Relaxed surfaces of Sc5Pb3Ag (P63/mcm)

Miller indices refer to the conventional cell with roughly a = 8.8 Å, c = 6.2 Å. A slab's termination, or an adsorbate's site, needn't be the most stable one. Unless it was free, the lattice is the bulk crystal's, which may come from another functional.

A (0001) slab (8 Ag, 24 Pb and 40 Sc atoms, net moment 15.6 μB), relaxed in r2SCAN:
72
Lattice="8.7723 0 0 0 15.1941 0 0 0 27.3599" pbc="T T F"
Ag 4.351 7.596 7.594
Sc 4.395 2.523 7.714
Sc 8.765 10.138 7.716
Pb 5.426 0.002 8.846
Pb 1.686 2.892 8.832
Pb 1.678 12.294 8.836
Pb 6.072 4.652 8.874
Pb 0.99 7.605 8.866
Pb 6.081 10.538 8.877
Sc 6.702 7.586 9.149
Sc 7.622 2.029 9.228
Sc 3.193 5.559 9.16
Sc 3.219 9.646 9.16
Sc 7.595 13.181 9.228
Sc 2.371 15.175 9.233
Sc 8.769 5.046 10.36
Sc 4.391 12.679 10.367
Sc 4.385 2.515 10.585
Sc 0.001 10.145 10.582
Ag 0.012 0 10.843
Ag 4.373 7.594 10.757
Sc 1.246 2.161 12.09
Pb 7.127 2.883 12.148
Pb 2.719 4.742 12.141
Sc 5.625 5.463 12.09
Sc 1.917 7.602 12.096
Pb 7.714 7.577 12.115
Sc 5.618 9.721 12.101
Pb 2.751 10.479 12.14
Pb 7.088 12.325 12.145
Sc 1.234 13.037 12.102
Sc 6.29 15.192 12.103
Pb 3.306 15.172 12.162
Ag 0.006 0.017 13.704
Sc 4.385 2.531 13.701
Sc 0.001 5.066 13.659
Ag 4.381 7.58 13.656
Sc 0 10.129 13.689
Sc 4.386 12.662 13.671
Pb 5.445 0.02 15.245
Pb 1.668 2.855 15.219
Pb 6.032 4.714 15.212
Pb 1.08 7.619 15.198
Pb 6.071 10.466 15.215
Pb 1.635 12.312 15.22
Sc 7.534 2.134 15.27
Sc 3.14 5.436 15.27
Sc 6.869 7.599 15.257
Sc 3.152 9.754 15.258
Sc 7.54 13.07 15.259
Sc 2.469 15.19 15.263
Ag 4.374 7.597 16.517
Ag 0.013 0.003 16.603
Sc 0.001 5.082 16.775
Sc 4.385 12.646 16.778
Sc 4.39 2.551 17
Sc 8.768 10.112 16.993
Sc 5.536 5.568 18.132
Sc 2.015 7.616 18.127
Sc 5.563 9.61 18.132
Sc 6.456 0.011 18.211
Sc 1.193 2.038 18.199
Sc 1.167 13.145 18.2
Pb 7.087 2.945 18.486
Pb 2.7 4.705 18.528
Pb 7.732 7.595 18.514
Pb 2.708 10.497 18.524
Pb 7.077 12.253 18.483
Pb 3.396 15.186 18.494
Sc 8.763 5.074 19.645
Sc 4.394 12.653 19.644
Ag 0.035 0.002 19.765

A (11-22) slab (10 Ag, 30 Pb and 50 Sc atoms, net moment 19.9 μB), relaxed in r2SCAN with the first 24 atoms held:
90
Lattice="10.7594 0 0 0 15.1941 0 0 0 26.3819" pbc="T T F"
Sc 1.915 5.511 11.224
Sc 1.915 9.683 11.224
Pb 7.169 7.597 11.313
Pb 0.077 0 12.529
Sc 5.331 2.086 12.619
Sc 5.331 13.108 12.619
Pb 10.333 4.708 12.887
Pb 10.333 10.486 12.887
Sc 4.701 7.597 13.066
Ag 7.215 0 13.191
Sc 1.835 2.532 13.191
Sc 7.215 5.065 13.191
Ag 1.835 7.597 13.191
Sc 7.215 10.129 13.191
Sc 1.835 12.662 13.191
Sc 9.728 7.597 13.316
Pb 4.097 4.708 13.495
Pb 4.097 10.486 13.495
Sc 9.099 2.086 13.763
Sc 9.099 13.108 13.763
Pb 3.593 0 13.853
Pb 7.26 7.597 15.069
Sc 1.755 5.511 15.158
Sc 1.755 9.683 15.158
Pb 7.091 0 7.57
Ag 8.944 7.597 7.593
Pb 6.558 4.8 7.677
Pb 6.558 10.394 7.677
Ag 4.045 0 7.919
Sc 1.912 1.942 7.888
Sc 1.912 13.252 7.888
Sc 8.734 2.586 8.096
Sc 8.734 12.609 8.096
Pb 0.447 4.597 8.16
Sc 3.486 4.994 8.167
Sc 3.486 10.2 8.167
Pb 0.447 10.598 8.16
Sc 0.992 7.597 8.312
Sc 6.191 7.597 8.383
Pb 10.603 0 8.619
Sc 5.5 2.264 8.726
Sc 5.5 12.93 8.726
Sc 8.861 5.649 9.72
Sc 8.861 9.545 9.72
Pb 3.608 7.597 9.842
Ag 5.546 0 10.526
Pb 3.167 2.913 10.462
Pb 3.167 12.281 10.462
Sc 8.322 0 10.553
Sc 0.025 2.521 10.583
Sc 0.025 12.673 10.583
Sc 2.602 0 10.651
Sc 5.398 5.116 10.676
Sc 5.398 10.078 10.676
Ag 10.716 7.597 10.845
Pb 7.698 2.958 10.962
Pb 7.698 12.236 10.962
Pb 6.732 2.958 15.42
Pb 6.732 12.236 15.42
Ag 3.713 7.597 15.537
Sc 1.067 0 15.731
Sc 9.031 5.116 15.706
Sc 9.031 10.078 15.706
Sc 6.107 0 15.829
Sc 3.645 2.521 15.798
Sc 3.645 12.673 15.798
Ag 8.883 0 15.856
Pb 0.503 2.913 15.92
Pb 0.503 12.281 15.92
Pb 0.062 7.597 16.54
Sc 5.568 5.649 16.662
Sc 5.568 9.545 16.662
Sc 8.929 2.264 17.656
Sc 8.929 12.93 17.656
Pb 3.827 0 17.763
Sc 8.238 7.597 17.999
Sc 2.678 7.597 18.07
Pb 3.223 4.597 18.222
Sc 0.184 4.994 18.215
Sc 0.184 10.2 18.215
Pb 3.223 10.598 18.222
Sc 5.695 2.586 18.286
Sc 5.695 12.609 18.286
Ag 10.385 0 18.463
Sc 1.758 1.942 18.494
Sc 1.758 13.252 18.494
Pb 7.871 4.8 18.704
Pb 7.871 10.394 18.704
Pb 7.338 0 18.812
Ag 5.485 7.597 18.788

A (10-11) slab (6 Ag, 18 Pb and 30 Sc atoms, net moment 12 μB), relaxed in r2SCAN with the first 21 atoms held:
54
Lattice="8.7723 0 0 4.3861 9.8248 0 0 0 29.2333" pbc="T T F"
Sc 7.568 6.551 12.149
Ag 8.772 3.95 12.267
Sc 1.205 1.35 12.386
Pb 7.104 0.729 12.895
Sc 4.386 7.884 13.07
Sc 2.409 4.938 13.472
Pb 5.437 4.938 13.472
Sc 4.386 1.992 13.873
Pb 7.104 9.147 14.048
Sc 9.977 8.527 14.557
Ag 8.772 5.926 14.676
Sc 7.568 3.325 14.795
Pb 1.668 2.704 15.303
Sc 8.772 0.034 15.479
Pb 3.336 6.913 15.88
Sc 6.363 6.913 15.88
Sc 4.386 3.968 16.282
Pb 6.054 1.297 16.457
Sc 3.182 0.677 16.966
Ag 8.772 7.901 17.085
Sc 9.977 5.3 17.203
Ag 8.595 0.047 7.264
Sc 5.514 7.411 7.862
Pb 11.582 6.361 8.044
Sc 4.438 3.732 8.386
Pb 5.304 0.831 8.559
Sc 2.171 1.016 8.834
Ag 8.152 2.263 8.915
Sc 8.887 7.698 8.979
Pb 7.094 5.156 9.071
Sc 9.975 4.426 9.74
Sc 12.046 9.269 9.854
Pb 6.086 8.556 10.582
Sc 4.407 5.854 10.691
Sc 6.423 2.913 11.034
Pb 3.365 2.909 11.112
Sc 8.807 9.791 11.465
Pb 10.475 7.165 11.592
Pb 7.074 4.694 17.765
Sc 8.739 2.066 17.882
Pb 5.404 8.93 18.224
Sc 11.101 8.964 18.356
Sc 4.364 6.003 18.653
Pb 2.704 3.288 18.769
Sc 5.52 2.61 19.546
Sc 7.593 7.459 19.635
Pb 10.462 6.711 20.297
Sc 2.182 0.98 20.447
Sc 8.702 4.152 20.373
Ag 9.41 9.684 20.519
Pb 7.874 1.204 20.785
Sc 4.352 8.12 20.968
Pb 5.995 5.483 21.286
Sc 3.293 4.458 21.453
